Relaxed surfaces of Rb2CuF5 (Pnma)

Miller indices refer to the conventional cell with roughly a = 7.5 Å, b = 5.7 Å, c = 11.9 Å. A slab's termination, or an adsorbate's site, needn't be the most stable one. Unless it was free, the lattice is the bulk crystal's, which may come from another functional.

A (001) slab with H2O added as an adsorbate (Cu4F20H2ORb8), relaxed in r2SCAN with the first 22 atoms held:
35
Lattice="5.7045 0 0 0 7.4184 0 0 0 27.1515" pbc="T T F"
Rb 4.278 3.934 6.82
F 1.426 3.699 7.102
F 0.108 5.935 7.884
F 2.744 5.935 7.884
Rb 1.426 1.035 8.409
F 4.278 1.632 8.461
Cu 1.426 4.839 8.596
F 2.857 3.722 9.362
F 5.699 3.722 9.362
Cu 4.278 2.556 10.094
F 1.426 5.848 10.199
Rb 4.278 6.325 10.291
F 2.933 1.459 10.774
F 5.624 1.459 10.774
F 4.278 3.619 11.616
Rb 1.426 3.632 11.991
Rb 1.426 7.342 12.66
F 4.278 7.328 13.035
F 2.933 5.169 13.877
F 5.624 5.169 13.877
Rb 4.278 2.616 14.36
F 1.426 2.139 14.452
Cu 4.276 6.262 14.555
F 2.853 0.006 15.293
F 5.7 0.012 15.298
Cu 1.42 1.128 16.059
F 4.276 5.315 16.165
Rb 1.403 4.793 16.265
F 0.109 2.216 16.785
F 2.773 2.209 16.778
F 1.42 0.003 17.552
Rb 4.267 0.087 17.892
H 3.052 3.336 18.13
O 2.982 3.981 18.857
H 2.271 3.631 19.398

A (001) slab with H2O added as an adsorbate (Cu4F20H2ORb8), relaxed in r2SCAN with the first 22 atoms held:
35
Lattice="5.7045 0 0 0 7.4184 0 0 0 27.1515" pbc="T T F"
Rb 4.278 3.934 6.82
F 1.426 3.699 7.102
F 0.108 5.935 7.884
F 2.744 5.935 7.884
Rb 1.426 1.035 8.409
F 4.278 1.632 8.461
Cu 1.426 4.839 8.596
F 2.857 3.722 9.362
F 5.699 3.722 9.362
Cu 4.278 2.556 10.094
F 1.426 5.848 10.199
Rb 4.278 6.325 10.291
F 2.933 1.459 10.774
F 5.624 1.459 10.774
F 4.278 3.619 11.616
Rb 1.426 3.632 11.991
Rb 1.426 7.342 12.66
F 4.278 7.328 13.035
F 2.933 5.169 13.877
F 5.624 5.169 13.877
Rb 4.278 2.616 14.36
F 1.426 2.139 14.452
Cu 4.278 6.264 14.56
F 2.857 0.01 15.294
F 5.701 0.009 15.293
Cu 1.426 1.121 16.052
Rb 1.425 4.788 16.25
F 4.279 5.321 16.176
F 0.108 2.228 16.766
F 2.744 2.228 16.766
F 1.427 7.409 17.537
Rb 4.279 0.118 17.985
H 5.017 2.998 18.244
H 3.522 3.006 18.269
O 4.28 3.129 18.859
